Relaxed structures: P42/nmc Zn3P2(100) on Pnma SrZrO3(001)

1 cell of Zn3P2(100) on 2 of SrZrO3(001), with [010] along [010]; the film is strained by +3.0% and +2.6% in the plane and −1.6% along its normal. The learned potential PET-MAD placed the film on the substrate, for up to three pairs of terminations. DFT then relaxed up to 6 Å on each side of the interface, with the rest of the substrate held and the rest of the film rigid, and the same atoms of each slab alone.

The interface (O84P48Sr28Zn72Zr28), relaxed in r2SCAN+rVV10:
260
Lattice="0 8.203 0 -11.6516 0 0 0 0 56" pbc="T T F"
O -7.798 0.058 6.533
O -1.972 0.058 6.533
O -9.795 3.995 6.656
O -3.969 3.995 6.656
O -11.533 6.17 7.208
O -5.707 6.17 7.208
Sr -8.857 6.202 7.49
Sr -3.032 6.202 7.49
Sr -8.7 2.092 7.582
Sr -2.874 2.092 7.582
Zr -11.448 4.144 7.646
Zr -5.622 4.144 7.646
Zr -6.155 8.143 7.558
Zr -0.329 8.143 7.558
O -5.961 2.047 7.77
O -0.136 2.047 7.77
O -7.567 4.371 8.732
O -1.741 4.371 8.732
O -10.204 8.005 8.996
O -4.378 8.005 8.996
O -7.256 7.757 9.122
O -1.43 7.757 9.122
O -10.532 4.295 9.392
O -4.706 4.295 9.392
O -8.798 2.05 10.087
O -2.972 2.05 10.087
Sr -11.504 2.05 10.481
Sr -5.678 2.05 10.481
Zr -8.694 4.105 10.473
Zr -2.868 4.105 10.473
Sr -5.908 6.191 10.487
Sr -0.083 6.191 10.487
Zr -8.762 8.201 10.487
Zr -2.936 8.201 10.487
O -8.745 6.142 10.908
O -2.919 6.142 10.908
O -7.064 0.313 11.717
O -1.238 0.313 11.717
O -7.064 3.789 11.717
O -1.238 3.789 11.717
O -9.977 0.313 12.154
O -4.151 0.313 12.154
O -9.977 3.789 12.154
O -4.151 3.789 12.154
O -11.544 6.152 12.961
O -5.718 6.152 12.961
Sr -8.561 2.051 13.345
Sr -2.735 2.051 13.345
Zr -5.826 0 13.381
Zr 0 0 13.381
Zr -5.826 4.102 13.381
Zr 0 4.102 13.381
Sr -8.917 6.152 13.417
Sr -3.091 6.152 13.417
O -5.933 2.051 13.802
O -0.107 2.051 13.802
O -7.5 4.414 14.608
O -1.675 4.414 14.608
O -7.5 7.89 14.608
O -1.675 7.89 14.608
O -10.413 4.414 15.045
O -4.588 4.414 15.045
O -10.413 7.89 15.045
O -4.588 7.89 15.045
O -8.846 2.051 15.852
O -3.02 2.051 15.852
Sr -6.004 6.152 16.236
Sr -0.178 6.152 16.236
Zr -8.739 0 16.272
Zr -2.913 0 16.272
Sr -11.474 2.051 16.308
Sr -5.648 2.051 16.308
Zr -8.739 4.102 16.272
Zr -2.913 4.102 16.272
O -8.631 6.152 16.693
O -2.806 6.152 16.693
O -7.064 0.313 17.499
O -1.238 0.313 17.499
O -7.064 3.789 17.499
O -1.238 3.789 17.499
O -9.977 0.313 17.936
O -4.151 0.313 17.936
O -9.977 3.789 17.936
O -4.151 3.789 17.936
O -11.544 6.152 18.743
O -5.718 6.152 18.743
Sr -8.561 2.051 19.127
Sr -2.735 2.051 19.127
Zr -5.826 0 19.163
Zr 0 0 19.163
Zr -5.826 4.102 19.163
Zr 0 4.102 19.163
Sr -8.917 6.152 19.199
Sr -3.091 6.152 19.199
O -5.933 2.051 19.584
O -0.107 2.051 19.584
O -7.5 4.414 20.39
O -1.675 4.414 20.39
O -7.5 7.89 20.39
O -1.675 7.89 20.39
O -10.35 7.901 20.725
O -4.523 7.918 20.733
O -10.425 4.303 20.838
O -4.595 4.304 20.843
O -8.576 2.05 21.758
O -2.743 2.051 21.774
Zr -8.724 8.191 22.021
Zr -2.902 8.196 22.032
Sr -11.584 2.146 22.112
Sr -5.763 2.103 22.144
Zr -8.738 4.131 22.052
Zr -2.928 4.131 22.055
Sr -5.833 6.188 22.124
Sr -0.012 6.177 22.096
O -8.897 6.147 22.389
O -3.045 6.146 22.383
O -6.998 4.077 23.214
O -1.174 4.088 23.24
O -4.432 0.312 23.402
O -10.28 0.384 23.368
O -7.321 8.129 23.584
O -1.485 8.108 23.61
O -10.015 3.77 23.724
O -4.168 3.801 23.75
O -11.287 6.144 24.695
O -5.52 6.136 24.683
Zr -11.439 0.052 24.928
O -6.134 2.008 24.892
Sr -8.607 2.107 24.851
Sr -2.812 2.159 24.947
Zr -0.09 4.12 24.935
Sr -8.709 6.296 24.877
Sr -2.951 6.324 24.878
Zr -5.613 0.054 24.999
O -0.325 2.018 24.965
Zr -5.923 4.104 24.959
O -7.773 4.343 25.848
O -9.59 0.198 25.92
O -1.857 4.487 25.927
O -3.817 0.277 26.002
P -5.216 3.328 27.611
Zn -7.303 4.639 27.681
Zn -1.25 5.005 27.712
P -6.062 7.245 27.683
P -0.24 7.284 27.726
Zn -9.758 0.419 27.767
Zn -4.443 0.812 27.821
P -11.319 3.223 27.801
Zn -0.887 1.29 28.114
Zn -4.64 5.49 28.288
Zn -6.593 2.592 29.382
P -8.533 1.196 29.526
P -8.61 5.198 29.507
P -2.889 1.255 29.619
Zn -10.362 6.719 29.574
Zn -1.614 3.285 29.727
P -2.761 5.369 29.708
Zn -1.692 7.435 29.745
Zn -7.133 7.453 29.715
Zn -10.045 3.32 29.762
Zn -4.514 1.104 31.357
Zn -4.47 5.213 31.384
Zn -9.777 1.052 31.503
Zn -7.51 5.053 31.54
P -11.582 3.126 31.595
P -5.765 3.204 31.571
P -11.492 7.318 31.553
P -5.715 7.255 31.64
Zn -1.139 5.248 31.824
Zn -1.197 1.113 31.875
P -8.675 1.108 33.543
P -2.885 1.074 33.543
Zn -7.062 2.853 33.539
Zn -3.983 3.155 33.547
Zn -10.314 3.503 33.545
P -8.672 5.216 33.542
P -2.787 5.187 33.544
Zn -10.254 6.986 33.54
Zn -4.008 7.205 33.546
Zn -7.072 7.562 33.547
Zn -1.234 1.097 35.248
Zn -1.129 5.208 35.253
Zn -9.859 1.101 35.535
P -11.563 3.108 35.536
P -5.703 3.214 35.48
Zn -7.409 5.219 35.486
P -5.726 7.222 35.489
P -11.541 7.304 35.529
Zn -4.49 1.114 35.766
Zn -4.386 5.225 35.775
P -8.591 1.113 37.476
P -2.827 1.145 37.473
Zn -6.951 2.826 37.474
Zn -1.63 3.178 37.476
Zn -10.207 3.47 37.476
P -8.591 5.216 37.477
P -2.727 5.259 37.475
Zn -10.196 6.964 37.474
Zn -1.609 7.331 37.474
Zn -7.011 7.547 37.479
Zn -4.488 1.113 39.181
Zn -4.384 5.225 39.176
Zn -9.859 1.103 39.417
P -11.562 3.114 39.417
P -11.542 7.309 39.417
P -5.699 3.213 39.468
Zn -7.403 5.222 39.466
P -5.724 7.22 39.469
Zn -1.231 1.104 39.704
Zn -1.127 5.217 39.701
P -8.675 1.108 41.409
P -2.885 1.074 41.408
Zn -7.062 2.853 41.404
Zn -3.983 3.155 41.412
Zn -10.314 3.503 41.41
P -8.672 5.216 41.407
P -2.787 5.187 41.409
Zn -10.254 6.986 41.405
Zn -4.008 7.205 41.411
Zn -7.072 7.562 41.412
Zn -1.234 1.097 43.113
Zn -1.129 5.208 43.118
P -5.703 3.214 43.345
Zn -9.859 1.101 43.401
P -11.563 3.108 43.402
Zn -7.409 5.219 43.351
P -5.726 7.222 43.355
P -11.541 7.304 43.395
Zn -4.49 1.114 43.632
Zn -4.386 5.225 43.64
P -2.787 1.118 45.266
Zn -6.94 2.796 45.333
Zn -1.666 3.165 45.282
Zn -10.178 3.481 45.285
P -2.755 5.229 45.324
Zn -10.164 6.951 45.326
Zn -1.622 7.286 45.309
Zn -6.949 7.647 45.319
P -8.626 1.104 45.365
P -8.549 5.196 45.372
Zn -4.176 1.101 47.161
P -11.62 3.05 47.234
Zn -4.212 5.105 47.21
P -5.587 7.217 47.229
Zn -7.215 5.285 47.306
P -11.505 7.208 47.325
Zn -9.804 1.27 47.358
P -5.707 3.116 47.36
Zn -1.127 5.219 47.779
Zn -1.037 0.976 47.948
Zn -10.057 4.075 48.475
Zn -7.112 8.11 48.584
Zn -7.507 2.862 48.837
Zn -9.691 6.97 48.804
Zn -3.769 3.104 48.969
Zn -3.721 7.184 48.967
P -2.866 1.051 49.32
P -2.826 5.138 49.334
P -8.353 5.131 49.446
P -8.826 1.005 49.514
